Relaxed structures from a DFT study of these cases:
- an O vacancy with added 2 H near the interface of monoclinic HfO2(001) on amorphous SiO2
- an O vacancy near the interface of monoclinic HfO2(001) on amorphous SiO2

They can include metastable forms and reference structures, such as a clean host or a free molecule. Learned potentials proposed many of the starting structures, and made any amorphous part.

A periodic cell (H2Hf50O177Si39, charge +3, net moment 1 μB), relaxed in r2SCAN:
268
Lattice="11.4649 0 0 0.1224 11.5557 0 0 0 26.6217" pbc="T T T"
O 0.53 4.084 0.025
O 10.472 1.849 0.074
O 2.888 8.647 0.07
O 7.934 8.851 0.107
O 3.43 11.322 0.077
O 1.193 6.736 0.201
O 6.106 4.161 0.291
O 2.773 2.295 0.501
O 9.649 5.295 0.542
O 0.591 9.312 0.486
O 7.438 0.259 0.616
Hf 5.668 11.4 0.625
O 5.488 6.998 0.747
Hf 3.571 6.784 0.881
Hf 9.996 9.027 0.935
Hf 0.767 2.245 1.178
Hf 7.728 4.516 1.198
Hf 4.686 3.193 1.347
Hf 9.116 0.804 1.36
Hf 0.133 5.588 1.543
Hf 2.395 10.103 1.514
O 3.587 4.921 1.75
Hf 6.828 8.009 1.66
O 1.174 0.319 1.761
O 8.277 2.709 1.789
O 5.83 9.732 1.877
O 10.639 7.369 1.995
O 5.46 1.476 2.366
O 10.119 10.714 2.389
O 0.907 3.782 2.524
O 7.748 6.179 2.458
O 3.28 8.359 2.556
O 10.801 1.768 2.718
O 8.615 8.688 2.715
O 6.284 4.061 2.816
O 1.64 6.279 2.84
O 3.833 10.979 2.773
O 3.522 2.866 3.222
O 10.324 5.127 3.225
O 8.132 0.581 3.274
O 1.232 9.742 3.258
O 5.893 7.591 3.514
Hf 0.203 0.011 3.608
Hf 7.121 2.309 3.633
Hf 2.613 4.635 3.664
Hf 9.497 6.973 3.659
Hf 4.82 9.356 3.712
Hf 3.961 1.066 3.992
Hf 10.851 3.367 4.108
Hf 1.762 7.941 4.086
Hf 8.662 10.328 4.051
Hf 6.312 5.697 4.153
O 1.922 0.806 4.404
O 6.647 10.05 4.443
O 8.84 3.06 4.49
O 4.314 5.412 4.496
O 11.214 7.568 4.569
O 5.852 1.321 5.034
O 10.536 10.552 5.038
O 1.286 3.652 5.098
O 8.212 5.945 5.117
O 3.631 8.252 5.156
O 11.128 1.479 5.322
O 4.357 10.732 5.336
O 6.581 3.794 5.386
O 2.042 6.09 5.428
O 8.93 8.401 5.369
O 3.577 2.074 5.899
O 1.349 8.995 5.908
O 8.274 11.301 5.931
O 10.481 4.403 5.956
O 5.966 6.588 6.138
Hf 1.573 1.767 6.242
Hf 6.276 10.983 6.245
Hf 8.48 4.051 6.295
Hf 10.851 8.644 6.3
Hf 3.916 6.377 6.353
Hf 9.908 0.422 6.666
Hf 5.297 2.753 6.677
Hf 7.73 7.38 6.712
Hf 3.078 9.688 6.687
Hf 0.753 5.085 6.753
O 2.117 11.476 7.035
O 8.953 2.228 7.121
O 6.659 9.112 7.104
O 4.375 4.561 7.173
O 11.28 6.878 7.253
O 10.871 10.283 7.646
O 6.191 1.06 7.664
O 1.643 3.403 7.729
O 8.494 5.661 7.797
O 4.007 7.992 7.772
O 0.084 1.328 7.94
O 4.738 10.584 7.923
O 7.002 3.576 7.978
O 2.433 5.958 8.042
O 9.298 8.191 8.05
O 8.842 0.082 8.532
O 4.268 2.469 8.548
O 1.994 9.338 8.492
O 11.089 4.723 8.631
Hf 7.912 1.824 8.87
Hf 3.296 4.231 8.947
Hf 5.554 8.943 8.893
Hf 1.068 11.157 8.852
Hf 10.218 6.523 9.05
O 6.769 7.118 8.963
Hf 4.683 0.649 9.276
Hf 9.397 9.842 9.335
Hf 0.14 2.917 9.361
Hf 7.083 5.019 9.381
Hf 2.432 7.61 9.398
H 7.438 7.624 9.469
O 2.696 0.276 9.69
O 7.369 9.533 9.668
O 9.601 2.493 9.865
O 5.125 4.979 9.93
O 0.515 7.123 9.902
O 11.259 10.149 10.203
O 6.593 0.765 10.254
O 1.998 3.197 10.324
O 4.389 7.786 10.387
O 0.42 1.019 10.533
O 8.767 5.451 10.543
O 5.102 10.259 10.506
O 7.284 3.25 10.555
O 2.815 5.617 10.62
O 9.705 7.905 10.742
O 4.325 1.702 11.085
O 2.088 8.876 11.108
O 8.949 10.859 11.165
O 11.223 3.917 11.268
Hf 2.27 1.237 11.512
Hf 9.215 3.589 11.63
Hf 4.544 6.134 11.575
Hf 7.058 10.323 11.593
Hf 0.136 8.258 11.712
Hf 6.159 2.025 11.799
Hf 10.737 11.512 11.834
Hf 3.806 9.541 11.925
Hf 1.55 4.596 12.053
O 7.324 8.468 12.133
Hf 8.56 6.961 12.416
O 3.085 11.237 12.404
O 1.469 6.859 12.558
O 10.975 9.812 12.713
O 9.621 1.671 12.78
O 2.602 2.893 12.835
O 5.132 3.783 12.777
O 7.252 0.592 12.887
O 3.962 7.777 13.004
O 0.709 0.639 13.09
O 7.564 3.026 13.08
O 9.365 4.909 13.142
O 5.51 10.422 13.089
O 3.335 5.444 13.223
O 10.531 7.029 13.181
H 5.904 4.052 13.322
Si 2.699 6.906 13.616
O 4.774 1.452 13.659
Si 8.251 1.661 13.684
Si 3.967 2.895 13.691
O 0.504 4.745 13.688
Si 10.618 5.546 14.005
O 1.617 9.796 14.233
Si 5.204 11.454 14.308
O 8.154 6.986 14.354
Si 0.894 11.292 14.439
O 10.851 11.076 15.036
O 3.787 3.41 15.146
O 2.268 7.392 15.086
O 4.006 10.815 15.13
O 8.217 1.642 15.295
O 6.204 0.168 15.408
Si 1.568 8.795 15.543
O 8.944 9.212 15.508
O 1.665 0.436 15.607
O 10.433 5.384 15.587
Si 8.275 7.735 15.779
O 11.472 8.651 15.887
Si 10.35 9.839 15.99
Si 6.901 1.34 16.274
Si 2.946 11.081 16.32
O 5.982 2.69 16.369
O 6.802 7.856 16.392
Si 4.598 3.544 16.552
O 4.786 5.132 16.723
O 2.356 9.607 16.71
O 9.127 7.004 16.969
Si 10.313 5.914 17.125
O 3.487 0.321 17.534
O 10.261 10.398 17.477
O 3.576 2.965 17.629
O 0.242 6.602 17.565
O 4.611 7.689 17.626
O 7.191 0.777 17.747
Si 6.116 8.306 17.778
Si 4.256 6.126 17.913
O 6.34 9.896 17.854
O 2.683 5.961 18.128
O 10.04 4.769 18.268
Si 3.111 1.641 18.424
O 1.531 1.616 18.695
Si 1.279 6.383 18.79
Si 7.047 11.046 18.751
Si 10.097 10.586 19.071
O 5.083 5.616 19.199
O 6.707 7.681 19.162
O 8.496 10.651 19.366
O 10.748 0.373 19.5
O 1.444 7.74 19.627
O 4.004 1.65 19.741
Si 10.762 4.409 19.72
O 0.702 5.215 19.742
O 10.81 9.353 19.843
Si 0.413 1.461 19.871
O 5.967 11.308 19.918
O 11.08 2.852 19.951
Si 6.213 6.41 20.038
O 7.464 5.457 20.337
Si 0.783 8.929 20.475
O 1.848 10.161 20.465
Si 4.859 0.727 20.746
O 9.861 4.85 20.991
O 1.22 1.028 21.232
O 5.494 6.794 21.45
O 5.897 1.669 21.533
Si 8.381 4.996 21.588
Si 2.219 11.253 21.621
O 3.833 11.525 21.636
O 5.257 4.162 21.95
O 0.559 8.49 22.025
O 7.788 3.575 22.162
Si 6.287 2.979 22.367
Si 5.051 5.667 22.523
O 8.324 6.157 22.746
O 1.704 10.616 23.047
O 3.551 5.789 23.052
Si 0.744 9.325 23.393
O 5.989 5.797 23.843
O 6.069 2.484 23.909
Si 7.379 6.564 24.011
O 10.772 9.782 23.962
O 10.121 0.689 24.302
O 1.691 4.712 24.338
O 7.109 8.132 24.268
O 11.236 2.983 24.382
Si 3.216 5.167 24.513
O 8.269 10.401 24.486
O 3.525 1.417 24.566
O 1.335 8.379 24.571
O 10.677 5.49 24.749
Si 9.8 10.757 24.777
Si 4.8 2.424 24.877
O 4.108 3.873 24.939
Si 0.319 4.361 25.029
Si 11.077 1.613 25.169
Si 7.269 9.396 25.272
O 8.102 5.995 25.368
O 1.11 1.083 25.672
O 3.47 6.226 25.66
O 5.932 10.181 25.701
Si 9.663 6.197 25.777
Si 2.748 1.092 25.95
O 10.122 7.708 26.008
Si 1.387 8.214 26.164
O 5.199 1.816 26.358
O 9.961 10.776 26.408

A periodic cell (H2Hf50O177Si39, charge +2), relaxed in r2SCAN:
268
Lattice="11.4649 0 0 0.1224 11.5557 0 0 0 26.6217" pbc="T T T"
O 0.532 4.077 0.039
O 10.487 1.833 0.089
O 2.882 8.641 0.074
O 7.941 8.847 0.111
O 3.445 11.318 0.087
O 1.179 6.73 0.203
O 6.127 4.161 0.294
O 2.777 2.293 0.504
O 9.653 5.29 0.545
O 0.59 9.308 0.495
O 7.449 0.259 0.609
O 5.473 7.015 0.733
Hf 5.678 11.402 0.657
Hf 3.562 6.784 0.916
Hf 9.998 9.019 0.959
Hf 0.777 2.237 1.201
Hf 7.743 4.5 1.218
Hf 9.12 0.792 1.381
Hf 4.708 3.19 1.369
Hf 2.402 10.096 1.529
Hf 0.134 5.584 1.567
Hf 6.825 7.998 1.665
O 1.185 0.314 1.77
O 8.296 2.695 1.801
O 3.604 4.91 1.753
O 5.853 9.737 1.891
O 10.635 7.36 2.004
O 5.467 1.456 2.367
O 10.125 10.698 2.396
O 0.91 3.775 2.535
O 7.748 6.17 2.458
O 3.285 8.357 2.559
O 10.81 1.754 2.733
O 8.613 8.675 2.723
O 6.29 4.034 2.816
O 1.66 6.275 2.835
O 3.844 10.968 2.782
O 3.529 2.853 3.223
O 10.328 5.121 3.237
O 8.13 0.56 3.275
O 1.237 9.735 3.262
O 5.877 7.58 3.485
Hf 0.209 0.002 3.63
Hf 7.134 2.297 3.662
Hf 2.62 4.624 3.678
Hf 9.496 6.972 3.692
Hf 4.831 9.352 3.731
Hf 3.971 1.057 4.011
Hf 10.855 3.358 4.132
Hf 1.77 7.939 4.109
Hf 8.663 10.31 4.078
Hf 6.317 5.695 4.152
O 1.931 0.786 4.413
O 8.85 3.039 4.506
O 4.32 5.391 4.486
O 6.653 10.022 4.47
O 11.225 7.564 4.569
O 5.861 1.316 5.04
O 10.542 10.548 5.047
O 1.303 3.638 5.1
O 8.216 5.929 5.119
O 3.642 8.249 5.16
O 11.141 1.469 5.337
O 6.591 3.787 5.383
O 2.06 6.08 5.426
O 8.943 8.389 5.379
O 4.37 10.725 5.354
O 3.588 2.06 5.901
O 1.361 8.992 5.917
O 8.277 11.317 5.925
O 10.496 4.388 5.961
O 5.957 6.615 6.051
Hf 1.59 1.742 6.263
Hf 8.478 4.061 6.32
Hf 10.851 8.64 6.315
Hf 6.28 10.967 6.283
Hf 3.93 6.364 6.361
Hf 9.903 0.425 6.686
Hf 5.311 2.756 6.695
Hf 3.106 9.66 6.727
Hf 0.777 5.059 6.756
Hf 7.703 7.349 6.77
O 8.971 2.243 7.142
O 6.74 9.141 7.14
O 2.142 11.457 7.057
O 4.369 4.546 7.159
O 11.322 6.864 7.232
O 10.872 10.294 7.65
O 6.203 1.059 7.672
O 1.65 3.367 7.722
O 8.585 5.657 7.778
O 4.004 7.966 7.776
O 4.782 10.523 7.943
O 0.094 1.302 7.955
O 7 3.621 7.985
O 9.355 8.204 8.044
O 2.439 5.931 8.055
O 8.798 0.078 8.527
O 4.26 2.435 8.541
O 1.995 9.302 8.511
O 11.136 4.711 8.626
O 6.648 7.026 8.682
Hf 7.896 1.878 8.871
Hf 5.661 8.802 8.932
Hf 1.083 11.121 8.863
Hf 3.309 4.212 8.966
Hf 10.257 6.519 9.004
Hf 4.682 0.608 9.269
Hf 9.383 9.851 9.331
Hf 0.162 2.896 9.359
Hf 7.06 5.203 9.396
Hf 2.486 7.563 9.426
O 2.703 0.238 9.693
O 7.406 9.469 9.81
O 9.627 2.452 9.871
O 5.087 4.906 9.895
O 0.515 7.133 9.934
O 11.246 10.123 10.211
O 6.583 0.802 10.28
O 2.006 3.173 10.324
O 4.409 7.726 10.408
O 0.454 0.993 10.548
O 7.339 3.278 10.526
O 8.896 5.483 10.478
O 5.132 10.229 10.518
O 2.803 5.596 10.652
O 9.678 7.93 10.75
O 4.32 1.638 11.071
O 2.107 8.871 11.12
O 8.96 10.939 11.157
O 11.224 3.894 11.264
Hf 2.315 1.203 11.534
Hf 7.033 10.559 11.528
Hf 9.208 3.574 11.586
Hf 4.652 5.94 11.633
Hf 0.16 8.293 11.718
Hf 6.115 2.235 11.798
Hf 10.755 11.54 11.83
Hf 3.845 9.473 11.909
Hf 1.548 4.572 12.04
Hf 8.592 6.877 12.125
O 3.094 11.171 12.4
O 4.995 3.863 12.524
O 7.526 8.686 12.478
O 1.439 6.921 12.625
O 10.996 9.844 12.724
O 9.634 1.686 12.782
O 7.212 0.7 12.864
O 2.531 2.88 12.858
O 4.014 7.717 13.02
O 0.706 0.636 13.131
O 7.614 3.102 13.065
O 9.306 5.014 13.054
O 5.544 10.461 13.102
O 10.435 7.096 13.22
O 3.259 5.404 13.278
H 7.077 8.655 13.334
O 4.784 1.574 13.613
Si 3.987 3.073 13.568
Si 2.711 6.899 13.624
Si 8.247 1.724 13.656
O 0.443 4.78 13.664
Si 10.572 5.588 13.953
Si 5.065 0.025 14.245
O 1.615 9.799 14.268
O 7.987 6.848 14.473
Si 0.867 11.279 14.462
H 7.458 6.05 14.616
O 3.859 3.498 15.074
O 2.333 7.405 15.114
O 3.979 10.97 15.084
O 10.825 11.026 15.072
O 8.223 1.687 15.274
O 6.179 0.244 15.381
O 9.021 9.034 15.414
O 10.3 5.364 15.534
Si 1.637 8.802 15.57
O 1.585 0.425 15.674
Si 8.285 7.686 15.91
O 11.551 8.639 15.982
Si 10.369 9.761 15.984
Si 6.903 1.399 16.241
Si 2.949 11.138 16.31
O 6.016 2.763 16.384
Si 4.618 3.603 16.489
O 6.816 7.872 16.48
O 4.812 5.191 16.723
O 2.456 9.628 16.708
Si 10.304 5.807 17.101
O 9.114 6.922 17.062
O 3.477 0.374 17.54
O 0.254 6.462 17.495
O 10.078 10.252 17.469
O 3.58 3.019 17.56
O 7.203 0.816 17.712
O 4.6 7.727 17.662
Si 6.09 8.358 17.847
Si 4.26 6.151 17.925
O 6.347 9.939 17.857
O 10.024 4.672 18.245
O 2.692 5.968 18.155
Si 3.11 1.721 18.388
O 1.528 1.722 18.667
Si 7.035 11.12 18.738
Si 1.252 6.325 18.766
Si 10.048 10.577 19.049
O 5.088 5.65 19.213
O 6.677 7.744 19.231
O 10.784 0.352 19.321
O 8.466 10.735 19.406
O 1.312 7.701 19.584
O 3.979 1.744 19.726
Si 10.735 4.356 19.715
O 0.687 5.145 19.711
Si 0.4 1.447 19.807
O 10.75 9.377 19.878
O 5.926 11.385 19.87
O 11.015 2.8 19.976
Si 6.196 6.443 20.076
O 7.457 5.494 20.343
O 1.829 10.098 20.434
Si 0.725 8.901 20.471
Si 4.815 0.784 20.715
O 9.842 4.85 20.969
O 1.174 0.969 21.165
O 5.851 1.692 21.541
O 5.474 6.814 21.483
Si 8.368 5.007 21.589
Si 2.191 11.213 21.573
O 3.793 11.533 21.564
O 5.246 4.185 21.962
O 0.535 8.459 22.022
O 7.77 3.582 22.143
Si 6.267 2.995 22.378
Si 5.04 5.681 22.559
O 8.322 6.162 22.747
O 1.695 10.588 23.006
O 3.543 5.806 23.083
Si 0.731 9.306 23.389
O 6.073 2.493 23.915
O 5.997 5.803 23.86
O 10.762 9.779 23.945
Si 7.386 6.575 24.024
O 10.132 0.681 24.312
O 1.689 4.694 24.344
O 7.111 8.141 24.27
O 11.237 2.972 24.399
Si 3.206 5.165 24.54
O 8.27 10.402 24.49
O 3.537 1.415 24.577
O 1.329 8.379 24.575
O 10.68 5.481 24.755
Si 9.802 10.75 24.787
Si 4.807 2.426 24.894
O 4.116 3.876 24.933
Si 0.319 4.35 25.049
Si 11.088 1.598 25.187
Si 7.27 9.402 25.288
O 8.115 6.002 25.367
O 1.124 1.062 25.665
O 3.452 6.219 25.687
O 5.934 10.184 25.714
Si 9.674 6.198 25.788
Si 2.758 1.086 25.963
O 10.132 7.709 26.008
Si 1.381 8.209 26.174
O 5.211 1.822 26.368
O 9.97 10.761 26.411

A periodic cell (H2Hf50O177Si39, charge +2), relaxed in r2SCAN:
268
Lattice="11.4649 0 0 0.1224 11.5557 0 0 0 26.6217" pbc="T T T"
O 0.527 4.083 0.037
O 10.48 1.841 0.088
O 2.876 8.646 0.079
O 7.933 8.852 0.11
O 3.437 11.322 0.087
O 1.171 6.737 0.197
O 6.122 4.164 0.296
O 2.772 2.296 0.507
O 9.647 5.296 0.543
O 0.584 9.315 0.495
O 7.441 0.262 0.614
O 5.462 7.014 0.747
Hf 5.671 11.405 0.657
Hf 3.549 6.785 0.92
Hf 9.991 9.024 0.956
Hf 0.771 2.241 1.197
Hf 7.739 4.504 1.217
Hf 9.115 0.797 1.38
Hf 4.704 3.194 1.37
Hf 2.397 10.102 1.531
Hf 0.129 5.59 1.562
Hf 6.819 8.003 1.664
O 1.178 0.318 1.77
O 8.291 2.7 1.801
O 3.595 4.908 1.75
O 5.843 9.739 1.89
O 10.63 7.365 2.001
O 5.464 1.46 2.372
O 10.121 10.704 2.396
O 0.905 3.78 2.531
O 7.744 6.175 2.457
O 3.282 8.364 2.563
O 10.804 1.759 2.729
O 8.608 8.682 2.72
O 6.287 4.038 2.818
O 1.66 6.284 2.825
O 3.84 10.975 2.785
O 3.529 2.858 3.232
O 10.323 5.125 3.234
O 8.129 0.567 3.279
O 1.231 9.74 3.263
O 5.882 7.589 3.494
Hf 0.2 0.004 3.627
Hf 7.125 2.299 3.662
Hf 2.614 4.629 3.674
Hf 9.491 6.977 3.688
Hf 4.827 9.357 3.733
Hf 3.969 1.06 4.016
Hf 10.849 3.36 4.124
Hf 1.766 7.943 4.108
Hf 8.656 10.314 4.078
Hf 6.314 5.7 4.151
O 1.926 0.791 4.41
O 8.842 3.041 4.506
O 4.315 5.402 4.477
O 6.646 10.038 4.465
O 11.22 7.569 4.566
O 5.856 1.32 5.046
O 10.536 10.55 5.047
O 1.293 3.641 5.094
O 8.213 5.933 5.119
O 3.641 8.251 5.163
O 11.132 1.471 5.333
O 6.583 3.789 5.388
O 2.055 6.083 5.413
O 8.936 8.394 5.37
O 4.364 10.728 5.358
O 3.583 2.057 5.917
O 1.361 8.991 5.92
O 8.272 11.311 5.935
O 10.485 4.393 5.953
O 5.956 6.603 6.056
Hf 1.579 1.732 6.253
Hf 8.473 4.053 6.317
Hf 10.846 8.652 6.311
Hf 6.274 10.97 6.286
Hf 3.928 6.37 6.353
Hf 9.895 0.431 6.693
Hf 5.306 2.762 6.703
Hf 0.755 5.077 6.736
Hf 3.105 9.66 6.733
Hf 7.706 7.355 6.76
O 2.133 11.454 7.05
O 8.962 2.245 7.146
O 4.338 4.543 7.15
O 6.719 9.126 7.115
O 11.325 6.875 7.223
O 10.877 10.3 7.649
O 6.195 1.066 7.678
O 1.638 3.371 7.702
O 8.612 5.664 7.778
O 4.007 7.961 7.781
O 0.09 1.311 7.955
O 7.013 3.64 7.997
O 2.417 5.942 8.04
O 9.358 8.207 8.029
O 4.786 10.523 7.953
O 8.82 0.098 8.538
O 2.008 9.306 8.52
O 4.28 2.462 8.575
O 11.15 4.714 8.624
O 6.649 7.009 8.682
Hf 7.88 1.871 8.894
Hf 3.18 4.181 8.894
Hf 5.677 8.805 8.936
Hf 1.086 11.127 8.866
Hf 10.287 6.539 9.019
Hf 4.704 0.601 9.292
Hf 9.392 9.853 9.333
Hf 0.102 2.891 9.377
Hf 7.205 5.234 9.38
Hf 2.513 7.572 9.433
O 2.707 0.257 9.682
O 7.41 9.507 9.742
O 9.587 2.476 9.892
O 5.127 4.799 9.865
O 0.563 7.099 9.93
H 5.34 3.899 10.155
O 11.273 10.113 10.209
O 6.597 0.802 10.289
O 1.965 3.164 10.305
O 4.449 7.67 10.41
O 0.44 0.989 10.547
O 8.961 5.469 10.462
O 5.144 10.195 10.534
O 7.273 3.3 10.557
O 2.882 5.541 10.637
O 9.723 7.925 10.71
O 4.324 1.639 11.077
O 2.143 8.84 11.124
O 8.979 10.91 11.162
O 11.212 3.878 11.288
Hf 2.306 1.209 11.527
Hf 9.177 3.599 11.635
Hf 7.089 10.384 11.625
Hf 4.649 5.993 11.704
Hf 0.169 8.271 11.705
Hf 10.762 11.518 11.841
Hf 6.146 2.106 11.856
Hf 3.869 9.486 11.938
Hf 1.54 4.57 12.036
Hf 8.541 6.988 12.17
O 7.525 8.624 12.363
O 3.065 11.165 12.375
O 5.024 3.851 12.474
O 1.464 6.87 12.592
O 11.025 9.818 12.722
O 9.657 1.662 12.797
O 2.549 2.89 12.84
O 7.26 0.608 12.917
O 4.013 7.684 13.02
O 0.717 0.642 13.136
O 7.617 3.03 13.09
O 9.302 4.971 13.116
O 5.496 10.48 13.114
O 10.459 7.071 13.179
O 3.283 5.386 13.303
Si 4.014 3.093 13.539
O 4.805 1.577 13.607
Si 2.703 6.875 13.632
Si 8.282 1.663 13.686
O 0.462 4.773 13.671
Si 10.582 5.581 13.953
Si 5.059 0.028 14.271
O 1.622 9.812 14.274
O 8.034 6.819 14.482
Si 0.865 11.289 14.469
H 7.699 5.926 14.641
O 10.809 11.034 15.043
O 3.904 3.497 15.053
O 2.306 7.404 15.104
O 3.949 11.008 15.095
O 8.245 1.651 15.305
O 6.162 0.252 15.413
O 9.002 9.06 15.413
O 10.344 5.399 15.546
Si 1.623 8.808 15.568
O 1.553 0.42 15.708
Si 8.269 7.704 15.891
O 11.534 8.654 15.967
Si 10.352 9.778 15.972
Si 6.913 1.395 16.264
Si 2.928 11.136 16.331
O 6.043 2.771 16.398
Si 4.636 3.598 16.482
O 6.803 7.877 16.472
O 4.81 5.186 16.729
O 2.45 9.616 16.712
Si 10.308 5.851 17.108
O 9.107 6.949 17.051
O 3.586 2.997 17.533
O 0.247 6.518 17.527
O 10.09 10.289 17.456
O 3.457 0.354 17.571
O 7.202 0.815 17.737
O 4.595 7.723 17.667
Si 6.086 8.355 17.842
Si 4.256 6.147 17.928
O 6.341 9.936 17.871
O 10.028 4.707 18.246
O 2.686 5.964 18.151
Si 3.112 1.721 18.392
O 1.532 1.742 18.68
Si 1.258 6.344 18.781
Si 7.037 11.11 18.753
Si 10.057 10.586 19.042
O 5.078 5.646 19.22
O 6.676 7.737 19.225
O 10.785 0.363 19.335
O 8.475 10.722 19.408
O 1.355 7.712 19.609
O 3.997 1.754 19.722
Si 10.734 4.377 19.715
O 0.687 5.164 19.723
Si 0.398 1.465 19.813
O 10.771 9.377 19.853
O 5.933 11.379 19.891
O 11.01 2.818 19.969
Si 6.191 6.442 20.074
O 7.45 5.491 20.346
O 1.833 10.124 20.44
Si 0.74 8.917 20.47
Si 4.822 0.793 20.719
O 9.84 4.863 20.973
O 1.17 0.993 21.175
O 5.86 1.7 21.544
O 5.473 6.818 21.483
O 3.669 0.003 21.573
Si 8.367 5.015 21.592
Si 2.189 11.238 21.581
O 5.243 4.189 21.967
O 0.533 8.483 22.022
O 7.772 3.591 22.156
Si 6.269 3.002 22.383
Si 5.037 5.687 22.559
O 8.318 6.173 22.748
O 1.692 10.61 23.013
O 3.54 5.811 23.085
Si 0.73 9.325 23.391
O 6.07 2.499 23.921
O 5.992 5.809 23.862
Si 7.38 6.583 24.023
O 10.759 9.79 23.95
O 10.123 0.69 24.312
O 1.685 4.702 24.344
O 7.103 8.149 24.27
O 11.232 2.98 24.396
Si 3.203 5.172 24.542
O 8.264 10.41 24.492
O 3.532 1.421 24.579
O 1.329 8.394 24.574
O 10.675 5.489 24.753
Si 9.795 10.759 24.788
Si 4.802 2.432 24.896
O 4.11 3.881 24.939
Si 0.314 4.358 25.046
Si 11.081 1.608 25.185
Si 7.263 9.408 25.287
O 8.109 6.01 25.367
O 1.117 1.072 25.668
O 3.448 6.224 25.69
O 5.928 10.19 25.713
Si 9.668 6.205 25.786
Si 2.752 1.091 25.964
O 10.124 7.716 26.007
Si 1.376 8.218 26.172
O 5.205 1.825 26.371
O 9.962 10.77 26.413
